Relaxed surfaces of La27Te7As22 (C2/m)

Miller indices refer to the conventional cell with roughly a = 74.2 Å, b = 4.4 Å, c = 10.8 Å, beta = 95.8°. A slab's termination, or an adsorbate's site, needn't be the most stable one. Unless it was free, the lattice is the bulk crystal's, which may come from another functional.

A (31-3) slab (88 As, 108 La and 28 Te atoms), relaxed in r2SCAN+rVV10 with the first 84 atoms held:
224
Lattice="17.0653 0 0 -7.3832 36.9868 0 0 0 26.7439" pbc="T T F"
La 8.493 34.572 11.298
As 5.696 35.944 11.303
La -2.846 32.129 11.437
As -5.687 33.43 11.392
La 2.834 29.622 11.523
As -0.006 30.902 11.479
La 8.517 27.13 11.611
As 5.672 28.387 11.562
As -0.041 23.326 11.725
La -2.836 24.648 11.735
As 11.36 25.881 11.658
La 2.849 22.027 11.831
Te 11.337 18.141 11.924
Te 5.705 20.782 11.893
La -2.898 16.751 11.961
Te 0.034 15.467 12.117
As 5.718 12.813 12.213
La 2.924 14.05 12.228
La 14.225 9.076 12.324
As 11.382 10.324 12.278
La 8.557 11.6 12.253
La 2.835 6.599 12.403
As -0.002 7.818 12.365
La 14.11 1.636 12.467
As 11.339 2.816 12.512
La 8.504 4.093 12.474
As 5.684 5.339 12.457
Te -0.012 0.266 12.64
As 3.973 32.179 12.824
La 1.153 33.425 12.806
As -1.682 34.702 12.769
La -4.452 35.882 12.814
As 9.66 29.7 12.916
La 6.822 30.919 12.878
La 1.1 25.918 13.028
As -1.725 27.194 13.002
La -4.568 28.442 12.957
La 6.733 23.468 13.053
As 3.939 24.705 13.067
Te 9.624 22.051 13.164
La 12.555 20.767 13.32
Te 3.952 16.736 13.387
Te -1.679 19.377 13.356
La 12.493 12.87 13.545
La 6.809 15.49 13.45
As -1.703 11.636 13.623
As 9.699 14.192 13.556
As 3.986 9.131 13.719
La 1.141 10.388 13.67
La 12.504 5.389 13.844
As 9.663 6.616 13.801
La 6.823 7.896 13.758
As 15.344 4.088 13.889
La 6.811 0.319 14.032
As 3.962 1.574 13.978
La 1.165 2.946 13.983
La 5.075 34.678 14.081
As 2.278 36.05 14.087
La -6.264 32.235 14.221
As 7.961 33.536 14.176
As 2.254 28.493 14.346
La -0.584 29.728 14.307
As -3.424 31.008 14.263
As 7.942 25.988 14.441
La 5.099 27.236 14.395
As -3.459 23.432 14.509
La 10.811 24.754 14.519
La -0.569 22.134 14.614
La 10.75 16.858 14.745
Te 7.919 18.247 14.708
Te 2.287 20.888 14.677
Te 13.681 15.574 14.901
La 5.139 11.706 15.037
As 2.3 12.92 14.997
La -0.494 14.156 15.012
As 13.645 7.924 15.148
La 10.807 9.182 15.108
As 7.964 10.43 15.062
As 2.266 5.445 15.241
La -0.583 6.705 15.187
La 10.692 1.742 15.25
As 7.921 2.922 15.296
La 5.086 4.199 15.258
Te 13.635 0.372 15.424
Te 11.344 14.158 7.376
Te 8.852 21.825 7.895
La -2.942 15.121 8.058
As 5.231 11.507 8.162
La 2.467 12.73 8.171
As -0.206 14.133 8.164
As -0.503 6.507 8.335
As 10.914 9.038 8.262
La 8.079 10.293 8.277
La 13.726 7.83 8.363
As 10.858 1.457 8.522
As 5.16 3.997 8.451
La 2.351 5.31 8.462
La 7.998 2.775 8.559
As 9.17 35.908 8.648
La 13.648 0.213 8.66
As -2.264 33.412 8.743
La -5.115 34.519 8.74
As 3.446 30.883 8.833
As 9.127 28.382 8.925
La 6.311 29.645 8.944
La 0.645 32.15 8.869
As -2.292 25.876 9.045
La -5.08 27.164 9.035
Te -2.231 17.995 9.053
La 6.046 22.178 9.11
As 3.304 23.466 9.122
La 0.576 24.659 9.107
Te 3.583 15.403 9.252
La 0.763 16.723 9.318
La 11.944 11.544 9.413
As 14.794 10.222 9.545
La 6.378 13.9 9.47
As 3.391 7.69 9.638
As 9.041 12.627 9.573
Te 3.405 0.181 9.74
As 14.724 2.655 9.739
As 9.062 5.171 9.704
La 6.226 6.419 9.738
La 0.544 8.895 9.666
La 0.411 1.45 9.755
La 11.858 3.914 9.789
Te 1.66 19.682 9.839
As 1.709 34.55 10.034
As 7.36 32.047 10.109
La 4.516 33.272 10.128
La -1.065 35.737 10.065
La 10.013 23.302 10.25
As -4.03 29.569 10.21
La 10.189 30.757 10.23
As 1.613 27.061 10.311
La -1.202 28.281 10.297
La 10.342 15.23 10.425
Te -4.075 21.935 10.356
As 7.252 24.593 10.391
La 4.454 25.808 10.368
Te 7.577 16.609 10.546
La -1.158 20.697 10.544
La -1.066 12.712 10.714
La 4.6 10.255 10.832
As 1.769 11.545 10.785
As 13.263 14.148 10.821
La 10.257 7.781 10.904
As 7.422 9.015 10.883
As 1.688 3.97 11.047
La 15.917 5.262 10.985
As 13.091 6.51 10.953
As 7.376 1.464 11.149
La 4.58 2.83 11.148
La 10.211 0.197 11.17
As -5.09 34.816 15.621
La 3.394 31.053 15.724
As 0.573 32.331 15.698
La -2.251 33.568 15.665
La 9.205 36.022 15.678
La 9.07 28.56 15.811
As 6.231 29.809 15.768
Te 6.08 22.277 15.941
La 3.261 23.744 15.94
La -2.35 26.064 15.894
As -5.174 27.285 15.873
As 0.428 24.759 15.96
La 9.108 13.048 16.165
As 6.333 14.357 16.236
La 3.539 15.383 16.172
Te 11.817 19.525 16.225
La 14.876 10.492 16.28
La 8.927 20.896 16.283
La 3.458 8.059 16.404
As 0.596 9.299 16.443
As 12.018 11.837 16.401
La 9.121 5.549 16.481
As 6.272 6.755 16.521
La 14.851 3.13 16.623
As 11.946 4.222 16.595
La 3.432 0.511 16.689
As 0.569 1.737 16.716
La 1.72 34.945 16.742
As -1.095 36.225 16.829
La 7.449 32.395 16.852
As 4.571 33.679 16.921
La -3.954 29.916 16.961
As 10.261 31.147 16.999
La 1.692 27.441 17.055
As -1.145 28.629 17.086
La 7.359 24.961 17.202
As 4.523 26.184 17.172
La -4.101 22.375 17.266
As 10.126 23.551 17.256
La 4.24 20.177 17.461
Te -1.291 20.927 17.501
La 13.072 14.131 17.607
La 7.241 16.898 17.563
La 7.344 9.139 17.686
As 4.541 10.458 17.729
La 1.792 11.665 17.659
As -1.183 12.936 17.711
La 12.987 6.643 17.77
As 10.204 7.945 17.799
Te 10.239 15.604 17.828
La 7.158 1.723 17.92
La 1.623 4.168 17.863
As 15.884 5.495 17.913
As 4.446 2.947 17.974
Te 0.625 14.811 18.109
La -5.703 33.474 18.218
La 5.74 35.885 18.201
La -0.081 31.011 18.281
As -2.902 32.304 18.319
As 8.483 34.794 18.28
Te 10.238 0.509 18.384
La 5.579 28.557 18.376
As 2.759 29.815 18.393
Te 4.129 17.255 18.545
La 11.2 25.988 18.458
As 8.434 27.329 18.494
La -0.294 23.562 18.585
As -3.049 24.788 18.553
Te 7.246 19.813 18.718
Te 2.726 22.488 18.893

A (601) slab (44 As, 54 La and 14 Te atoms), relaxed in r2SCAN+rVV10 with the first 73 atoms held:
112
Lattice="4.4094 0 0 2.2047 51.5358 0 0 0 34.0118" pbc="T T F"
La 4.409 4.859 12.132
Te 4.409 22.953 12.194
La 4.409 40.738 12.441
As 2.205 7.005 12.549
La 2.205 25.275 12.546
As 2.205 42.922 12.721
La 4.409 9.152 12.927
As 4.409 27.358 12.917
La 4.409 45.081 13.14
As 2.205 11.268 13.363
La 2.205 29.475 13.353
As 2.205 47.24 13.559
La 4.409 13.351 13.734
As 4.409 31.621 13.731
La 4.409 49.424 13.839
Te 2.205 15.673 14.085
La 2.205 33.767 14.148
As 0 0.007 14.377
La 4.409 17.946 14.575
As 4.409 35.916 14.552
La 2.205 2.189 14.754
Te 2.205 20.18 14.879
La 2.205 38.035 14.983
As 4.409 4.317 15.183
As 4.409 40.197 15.398
La 2.205 6.483 15.574
Te 2.205 24.516 15.552
La 2.205 42.316 15.791
As 4.409 8.615 15.994
La 4.409 26.676 15.986
As 4.409 44.474 16.179
La 2.205 10.77 16.407
As 2.205 28.912 16.42
La 2.205 46.49 16.564
La 4.409 31.057 16.731
As 4.409 12.917 16.824
Te 4.409 48.838 17.006
As 2.205 33.223 17.187
La 2.205 15.083 17.28
La 2.205 51.186 17.448
As 4.409 17.228 17.592
La 4.409 35.37 17.605
As 2.205 1.666 17.833
La 2.205 19.464 18.026
As 2.205 37.525 18.018
La 4.409 3.824 18.221
La 4.409 39.657 18.437
Te 4.409 21.624 18.46
As 2.205 5.943 18.614
As 2.205 41.823 18.829
La 4.409 8.105 19.029
Te 4.409 25.959 19.132
La 4.409 43.951 19.258
La 2.205 28.194 19.437
As 2.205 10.224 19.46
As 2.205 46.133 19.635
La 4.409 12.372 19.864
Te 4.409 30.466 19.926
La 4.409 48.252 20.173
As 2.205 14.519 20.281
La 2.205 32.789 20.278
As 2.205 50.435 20.453
As 4.409 34.871 20.649
La 4.409 16.665 20.659
La 2.205 1.059 20.872
As 2.205 18.782 21.095
La 2.205 36.988 21.085
As 4.409 3.218 21.291
La 4.409 20.864 21.466
As 4.409 39.135 21.463
La 2.205 5.402 21.571
Te 2.205 23.187 21.817
La 2.205 41.281 21.88
Te 2.205 17.814 6.792
La 4.409 19.37 8.168
As 2.205 21.606 8.802
La 4.409 23.642 9.086
As 2.205 25.833 9.526
La 2.205 43.795 9.949
La 4.409 27.92 9.973
As 4.409 45.685 10.066
As 2.205 30.103 10.36
La 2.205 47.898 10.644
La 4.409 32.191 10.79
As 4.409 49.984 10.877
As 2.205 34.376 11.161
Te 4.409 18.416 11.332
La 4.409 0.602 11.418
La 4.409 36.473 11.612
As 2.205 2.721 11.725
La 2.205 20.686 11.657
As 2.205 38.674 11.944
As 4.409 7.585 21.947
As 4.409 43.385 22.274
La 2.205 9.64 22.418
La 4.409 25.45 22.356
La 2.205 45.541 22.604
Te 2.205 27.727 22.669
As 4.409 11.813 22.839
As 4.409 47.631 23.09
La 2.205 13.938 23.23
La 2.205 49.829 23.424
As 4.409 16.068 23.647
As 2.205 0.328 23.814
La 2.205 18.215 24.042
La 4.409 2.531 24.212
As 4.409 20.331 24.486
Te 2.205 4.66 24.713
La 2.205 22.496 24.929
As 4.409 24.552 25.212
La 2.205 26.778 25.834
Te 4.409 28.391 27.152

A (110) slab (66 As, 81 La and 21 Te atoms), relaxed in r2SCAN+rVV10 with the first 86 atoms held:
168
Lattice="10.7813 0 0 -3.5712 37.0256 0 0 0 30.8014" pbc="T T F"
Te 1.753 17.595 12.064
Te -1.751 20.231 12.222
La 3.681 20.161 12.217
As 5.345 22.775 12.373
La -0.124 22.866 12.379
As 1.79 25.327 12.526
La 7.152 25.311 12.525
As -1.803 27.829 12.675
La 3.59 27.831 12.675
La 0.017 30.306 12.823
As 5.401 30.342 12.825
La 7.236 32.808 12.972
As 1.819 32.866 12.975
La 3.773 35.258 13.118
As -1.766 35.377 13.125
As 8.976 0.86 13.275
La 3.437 0.98 13.282
La -0.026 3.43 13.428
As 5.391 3.372 13.425
As 1.809 5.896 13.575
La 7.193 5.932 13.577
La 3.62 8.407 13.725
As 9.014 8.409 13.725
La 0.058 10.927 13.875
As 5.42 10.911 13.874
La 7.334 13.372 14.021
As 1.865 13.463 14.026
Te 8.961 16.007 14.178
La 3.529 16.077 14.182
Te 5.457 18.643 14.335
Te 1.747 21.317 14.495
La 7.214 21.345 14.497
As -1.841 23.968 14.653
La 3.627 23.962 14.653
La -0.006 26.442 14.801
As 5.385 26.453 14.801
La 7.191 28.932 14.949
As 1.803 28.957 14.951
As -1.787 31.433 15.098
La 3.61 31.435 15.099
La -0.044 33.878 15.244
As 5.454 33.952 15.249
Te 1.819 36.5 15.401
La 7.21 36.5 15.401
As 1.757 2.024 15.553
La 7.254 2.098 15.557
La 3.6 4.54 15.703
As 8.997 4.542 15.703
La 0.019 7.043 15.852
As 5.407 7.019 15.851
As 1.825 9.522 16
La 7.216 9.533 16.001
La 3.584 12.013 16.149
As 9.051 12.007 16.148
La -0.004 14.631 16.305
Te 5.464 14.659 16.306
Te 1.753 17.333 16.466
La 3.681 19.899 16.619
Te -1.751 19.969 16.623
As 5.345 22.512 16.775
La -0.124 22.604 16.78
La 7.152 25.048 16.926
As 1.79 25.064 16.927
As -1.803 27.567 17.076
La 3.59 27.569 17.077
La 0.017 30.043 17.224
As 5.401 30.079 17.226
La 7.236 32.545 17.373
As 1.819 32.604 17.377
La 3.773 34.996 17.52
As -1.766 35.115 17.527
As 8.976 0.598 17.676
La 3.437 0.717 17.683
As 5.391 3.109 17.826
La -0.026 3.168 17.83
As 1.809 5.634 17.977
La 7.193 5.67 17.979
La 3.62 8.144 18.126
As 9.014 8.146 18.127
As 5.42 10.649 18.276
La 0.058 10.664 18.277
La 7.334 13.109 18.423
As 1.865 13.2 18.428
Te 8.961 15.744 18.58
La 3.529 15.814 18.584
Te 5.457 18.38 18.737
Te 8.331 21.704 7.202
La -0.084 23.36 8.141
As 1.826 25.731 8.358
La 3.609 28.145 8.547
As 5.429 30.651 8.638
La 7.21 33.096 8.837
As -1.762 35.671 8.933
La 3.451 1.229 9.062
As 5.365 3.626 9.228
La 7.191 6.179 9.444
As 8.999 8.66 9.527
La 0.018 11.159 9.727
Te 5.185 18.948 9.726
As 1.801 13.738 9.825
La 3.511 16.264 9.869
Te 1.791 21.67 9.999
La 7.253 21.527 10.057
As -1.776 24.258 10.348
La 3.558 24.324 10.321
As 5.36 26.768 10.441
La 0.075 26.703 10.51
As 1.851 29.249 10.605
La 7.114 29.25 10.636
As -1.819 31.722 10.714
La 3.694 31.679 10.791
La -0.144 34.197 10.938
As 5.482 34.227 10.888
Te 1.892 36.713 10.872
La -3.5 36.706 11.094
As 1.795 2.279 11.156
La 7.161 2.415 11.251
As 8.96 4.816 11.324
La 3.686 4.756 11.393
La -0.062 7.334 11.537
As 5.438 7.278 11.475
As 1.773 9.8 11.614
La 7.295 9.746 11.685
La 3.472 12.311 11.824
As 9.069 12.266 11.775
Te 5.443 14.859 11.795
La 0.004 14.796 11.941
La 7.206 21.179 18.86
Te 1.767 21.117 19.007
As -1.859 23.709 19.026
La 3.738 23.664 18.977
La -0.085 26.229 19.116
As 5.437 26.175 19.188
La 7.272 28.641 19.265
As 1.772 28.697 19.326
La 3.524 31.22 19.408
As -1.75 31.159 19.477
La 0.049 33.56 19.55
As 5.415 33.696 19.645
La 7.139 36.295 19.708
As 1.728 1.748 19.913
La 7.354 1.779 19.863
Te 1.747 36.288 19.93
La 3.516 4.296 20.011
As 9.029 4.253 20.088
La 0.097 6.726 20.166
As 5.359 6.727 20.196
La 7.135 9.273 20.291
As 1.85 9.207 20.361
La 3.652 11.651 20.48
As 8.986 11.718 20.454
La -0.043 14.448 20.744
Te 5.419 14.305 20.802
La 3.699 19.711 20.932
As 5.409 22.237 20.977
Te 2.025 17.027 21.075
La 7.193 24.817 21.075
As -1.789 27.315 21.274
La 0.019 29.797 21.358
As 1.845 32.349 21.573
La 3.759 34.746 21.74
As 8.972 0.305 21.869
La 0 2.879 21.965
As 1.781 5.324 22.164
La 3.601 7.83 22.254
As 5.384 10.245 22.443
La 7.294 12.615 22.661
Te -1.121 14.271 23.599

A (11-3) slab (88 As, 108 La and 28 Te atoms), relaxed in r2SCAN+rVV10 with the first 84 atoms held:
224
Lattice="17.0653 0 0 -3.9652 36.9855 0 0 0 26.6073" pbc="T T F"
Te 13.088 36.727 11.235
As 11.339 2.294 11.299
La -1.034 35.347 11.305
La 8.504 3.57 11.358
As 5.684 4.814 11.434
La 2.835 6.074 11.475
As -0.002 7.292 11.529
La 14.225 8.55 11.583
As 11.382 9.798 11.631
La 8.557 11.072 11.702
As 5.718 12.285 11.754
La 14.168 16.231 11.798
La 2.924 13.517 11.861
Te 0.034 14.939 11.857
Te 11.337 17.62 11.867
Te 5.705 20.256 12.034
La 2.849 21.502 12.066
As -0.041 22.805 12.058
La 14.229 24.122 12.168
As 11.36 25.358 12.183
La 8.517 26.606 12.231
As 5.672 27.863 12.277
La 2.834 29.099 12.33
As -0.006 30.378 12.383
La -2.846 31.604 12.433
As 11.379 32.905 12.487
La 8.493 34.051 12.478
As 5.696 35.419 12.587
La 2.846 36.675 12.627
As 3.962 0.945 12.667
La 1.165 2.313 12.776
As 15.344 3.459 12.768
La 12.504 4.76 12.821
As 9.663 5.986 12.871
La 6.823 7.265 12.924
As 3.986 8.501 12.978
La 1.141 9.758 13.024
As 15.362 11.006 13.071
La 12.493 12.242 13.086
As 9.699 13.559 13.196
La 6.809 14.862 13.189
Te 3.952 16.108 13.22
Te -1.679 18.744 13.388
Te 9.624 21.425 13.397
La 6.733 22.847 13.393
La 12.555 20.133 13.456
As 3.939 24.079 13.5
La 1.1 25.291 13.552
As -1.725 26.566 13.623
La 12.498 27.814 13.671
As 9.66 29.071 13.725
La 6.822 30.29 13.779
As 3.973 31.55 13.82
La 10.692 1.017 13.949
La 1.153 32.794 13.897
As -1.682 34.07 13.955
Te 9.67 36.623 14.019
As 7.921 2.19 14.083
La 5.086 3.466 14.141
La 12.613 35.243 14.089
As 2.266 4.71 14.218
La -0.583 5.97 14.259
As 13.645 7.189 14.313
La 10.807 8.447 14.367
As 7.964 9.695 14.415
La 5.139 10.969 14.486
As 2.3 12.182 14.538
La -0.494 13.414 14.645
Te 13.681 14.836 14.641
La 10.75 16.128 14.582
Te 7.919 17.516 14.65
Te 2.287 20.152 14.818
La -0.569 21.399 14.849
As 13.606 22.701 14.842
La 10.811 24.019 14.952
As 7.942 25.255 14.967
La 5.099 26.503 15.014
As 2.254 27.76 15.06
La -0.584 28.995 15.114
As 13.642 30.274 15.167
La 10.801 31.501 15.217
As 7.961 32.801 15.27
La 5.075 33.947 15.262
As 2.278 35.315 15.371
Te 5.295 20.422 6.641
Te 8.991 22.537 7.47
La 2.491 20.938 7.585
Te -0.644 21.813 7.586
La 13.574 23.205 8.004
As 10.777 24.399 8.007
La 7.809 25.619 8.165
As 5.082 26.869 8.156
La 2.295 28.179 8.273
As -0.562 29.376 8.268
As 10.836 31.837 8.329
Te -0.578 36.863 8.283
La 13.727 30.671 8.395
La 8.035 33.171 8.477
As 5.216 34.403 8.465
La 0.502 1.445 8.585
As 14.817 2.528 8.595
La 2.504 35.636 8.607
Te 3.346 14.347 8.669
La 11.927 3.834 8.778
As 9.129 4.997 8.768
La 6.302 6.303 8.911
As 3.45 7.485 8.881
La 0.643 8.76 9.007
As 14.825 9.974 8.972
Te -1.809 17.469 9.018
La 12.065 11.287 9.123
As 9.247 12.468 9.099
La 6.47 13.615 9.157
La 1.078 16.35 9.318
La 6.123 21.749 9.296
As 3.307 22.97 9.375
As -2.397 25.377 9.397
La 0.484 24.188 9.538
As 9.028 27.898 9.527
La 11.817 26.704 9.598
As 3.368 30.449 9.647
La 6.182 29.14 9.665
La 0.525 31.653 9.78
As -2.296 32.986 9.776
La 11.867 34.077 9.831
As 9.088 35.482 9.848
As 7.341 1.016 9.937
As 1.671 3.539 10.041
La 6.227 36.71 9.975
La 4.53 2.283 10.126
As 13.035 6.07 10.148
Te 1.999 19.126 10.098
La 15.85 4.814 10.201
La 10.174 7.296 10.274
As 7.362 8.598 10.252
Te 7.439 16.216 10.319
La 4.5 9.788 10.375
As 1.658 11.042 10.387
La -1.163 12.228 10.434
As 13.12 13.658 10.477
La 10.272 14.816 10.508
La -1.047 20.202 10.513
Te 12.989 21.442 10.495
La 10.121 23.04 10.65
As 7.316 24.182 10.748
As 1.652 26.671 10.75
La 4.467 25.443 10.759
La -1.18 27.918 10.841
As 13.046 29.156 10.871
La 10.206 30.39 10.911
As 7.386 31.67 10.954
La 4.556 32.905 11.028
La 14.108 1.102 11.097
As 1.744 34.203 11.082
As 0.552 0.829 15.51
La -0.555 36.576 15.496
La 14.832 2.196 15.646
As 11.93 3.338 15.599
La 9.089 4.665 15.674
As 6.26 5.884 15.718
La 3.448 7.176 15.796
As 0.555 8.323 15.808
La 14.816 9.637 15.877
As 11.998 10.941 15.941
La 9.154 12.112 15.938
As 6.346 13.439 15.864
As 0.659 24.041 16.122
La 3.426 14.723 16.22
La 9.007 20.158 16.16
La 3.319 22.801 16.175
Te 11.898 18.714 16.268
Te 6.136 21.305 16.33
As 11.967 26.446 16.338
La 9.147 27.786 16.323
Te 0.503 15.921 16.367
La -2.218 25.12 16.38
As 6.285 28.982 16.437
La 3.444 30.253 16.436
As 0.606 31.503 16.556
La -2.196 32.751 16.578
La 7.306 0.94 16.696
As 12.001 33.998 16.716
As 4.537 2.124 16.825
La 1.734 3.415 16.833
La 9.248 35.196 16.796
La 13.112 5.928 16.922
Te 6.251 36.463 16.91
As 15.948 4.628 16.958
As 10.273 7.134 17.043
La 7.437 8.453 17.071
As 4.66 9.685 17.137
La 1.824 10.794 17.103
As -1.014 12.038 17.17
La 7.48 15.75 17.257
La 13.328 13.319 17.486
Te 10.407 14.76 17.499
La 12.742 21.48 17.482
As 9.987 22.557 17.482
La 7.257 23.931 17.523
As 4.49 25.099 17.615
La 1.607 26.292 17.572
As -1.213 27.564 17.689
La 13.025 28.757 17.671
As 10.184 30.088 17.803
La 7.321 31.274 17.773
As 4.511 32.583 17.882
La 1.676 33.803 17.875
As -1.186 35.098 18.032
La 13.08 36.328 18.018
As 14.134 0.627 18.131
La 11.352 2.029 18.14
Te -1.477 22.218 18.1
As 8.508 3.137 18.219
La 5.601 4.415 18.199
As 2.807 5.677 18.334
La -0.073 6.918 18.323
As 14.174 8.174 18.433
La 11.332 9.425 18.429
As 8.544 10.749 18.5
La 5.689 12.14 18.545
As 2.77 12.965 18.667
La 0.107 14.154 18.887
Te 5.164 15.504 19.082
Te 14.34 14.286 20.145

A (51-1) slab (66 As, 81 La and 21 Te atoms), relaxed in r2SCAN+rVV10 with the first 62 atoms held:
168
Lattice="11.6482 0 0 4.1698 38.005 0 0 0 27.4887" pbc="T T F"
As 1.689 9.949 11.59
La 3.317 12.531 11.656
Te 5.057 15.274 11.731
Te 8.359 20.762 11.805
La 9.864 23.472 11.789
As 11.636 26.038 11.92
La 13.302 28.637 11.998
As 14.978 31.242 12.079
La 4.016 1.166 12.222
La 5.028 33.807 12.179
As 6.675 36.467 12.235
As 5.824 3.669 12.383
La 7.492 6.322 12.449
As 9.177 8.895 12.542
La 10.867 11.509 12.626
As 12.54 14.139 12.7
La 2.432 16.832 12.703
Te 4.216 19.502 12.814
La 5.843 22.289 12.83
As 7.44 24.997 12.854
La 9.139 27.57 12.952
As 10.813 30.179 13.031
La 12.486 32.753 13.118
As 14.192 35.367 13.21
La 0 0 13.262
As 1.626 2.638 13.314
La 3.332 5.252 13.406
As 5.004 7.826 13.492
La 6.679 10.435 13.572
As 8.378 13.008 13.67
La 9.975 15.716 13.693
Te 11.602 18.503 13.71
La 13.386 21.173 13.821
As 3.278 23.866 13.824
La 4.951 26.496 13.897
As 6.641 29.11 13.982
La 8.326 31.683 14.074
As 9.993 34.336 14.14
As 9.143 1.538 14.289
La 10.79 4.198 14.345
La 11.802 36.839 14.302
As 0.84 6.763 14.445
La 2.516 9.368 14.526
As 4.182 11.967 14.604
La 5.954 14.533 14.735
Te 7.459 17.243 14.719
Te 10.761 22.731 14.793
La 12.501 25.474 14.868
As 14.129 28.056 14.934
La 4.152 30.63 15.021
As 5.821 33.225 15.101
Te 4.99 0.475 15.246
La 7.435 35.761 15.172
La 6.714 3.195 15.32
As 8.328 5.73 15.392
La 9.997 8.326 15.472
As 11.668 10.9 15.559
La 1.648 13.482 15.625
Te 3.388 16.225 15.7
Te 6.689 21.712 15.774
La 8.195 24.423 15.758
As 9.967 26.989 15.889
Te 9.777 20.627 6.762
La 11.474 22.883 7.794
As 13.208 25.36 8.055
Te 5.625 18.519 8.249
La 3.143 27.897 8.158
As 4.855 30.472 8.203
La 5.528 0.327 8.315
La 6.48 33.026 8.317
As 8.188 35.675 8.344
As 7.302 2.822 8.49
La 8.953 5.494 8.618
As 10.679 8.038 8.666
La 12.347 10.614 8.833
As 2.423 13.248 8.83
La 4.037 15.781 8.779
La 7.577 21.251 8.844
As 9.109 24.096 8.96
La 10.783 26.7 9.127
As 12.448 29.313 9.122
La 14.13 31.873 9.278
As 4.178 34.477 9.274
As 3.26 1.731 9.356
La 5.808 37.079 9.429
La 4.975 4.326 9.575
As 6.628 6.918 9.558
Te 13.301 17.491 9.632
La 8.323 9.489 9.731
As 10.03 12.067 9.722
La 11.661 14.655 9.828
La 3.573 20.214 9.824
As 5.064 22.832 9.888
La 6.696 25.499 10.017
As 8.346 28.167 10.098
La 10.047 30.736 10.233
As 11.702 33.397 10.272
As 10.851 0.586 10.41
La 13.496 35.893 10.38
La 0.867 3.213 10.505
As 2.539 5.801 10.557
Te 12.466 21.741 10.638
La 4.228 8.386 10.705
As 5.859 10.984 10.722
Te 9.078 16.204 10.652
La 7.62 13.461 10.844
La 14.218 24.514 10.761
As 4.173 27.105 10.853
La 5.84 29.693 10.942
As 7.492 32.297 11.021
La 9.123 34.832 11.085
La 8.388 2.231 11.236
Te 10.821 37.547 11.185
As 9.994 4.783 11.316
La 11.674 7.353 11.425
La 11.641 29.614 16.035
As 13.312 32.201 16.148
La 14.979 34.77 16.228
La 2.347 2.1 16.34
As 5.008 37.408 16.316
As 4.161 4.593 16.461
La 5.814 7.263 16.514
As 7.495 9.818 16.602
La 9.132 12.451 16.691
As 10.818 15.09 16.74
La 4.153 23.347 16.691
As 5.759 25.954 16.72
La 7.429 28.528 16.767
La 12.394 17.811 16.923
Te 2.446 20.619 16.881
As 9.117 31.136 16.921
La 10.752 33.725 16.935
La 9.923 0.987 17.079
As 11.588 3.56 17.209
La 1.609 6.207 17.232
As 12.451 36.347 17.158
As 3.297 8.741 17.368
La 4.938 11.402 17.416
As 6.604 13.903 17.52
La 8.248 16.719 17.676
As 13.306 24.812 17.747
La 11.463 22.181 17.847
La 3.357 27.429 17.751
As 5.042 30.016 17.905
La 6.692 32.589 17.909
Te 9.988 19.435 18.01
As 8.368 35.258 18.076
As 7.499 2.432 18.219
La 9.192 5.093 18.199
La 10.109 37.79 18.194
As 10.858 7.634 18.357
La 12.523 10.241 18.367
As 2.509 12.827 18.507
La 11.093 26.461 18.635
La 4.267 15.417 18.745
As 12.698 28.99 18.783
La 14.365 31.47 18.843
Te 9.163 24.044 18.878
As 4.339 34.076 18.977
La 5.943 36.537 18.982
La 5.281 4.048 19.139
As 6.836 6.527 19.273
La 8.526 9.1 19.298
Te 3.377 1.372 19.448
As 10.119 11.62 19.401
La 11.723 14.166 19.442
Te 13.271 16.835 19.813
Te 6.392 17.14 20.039
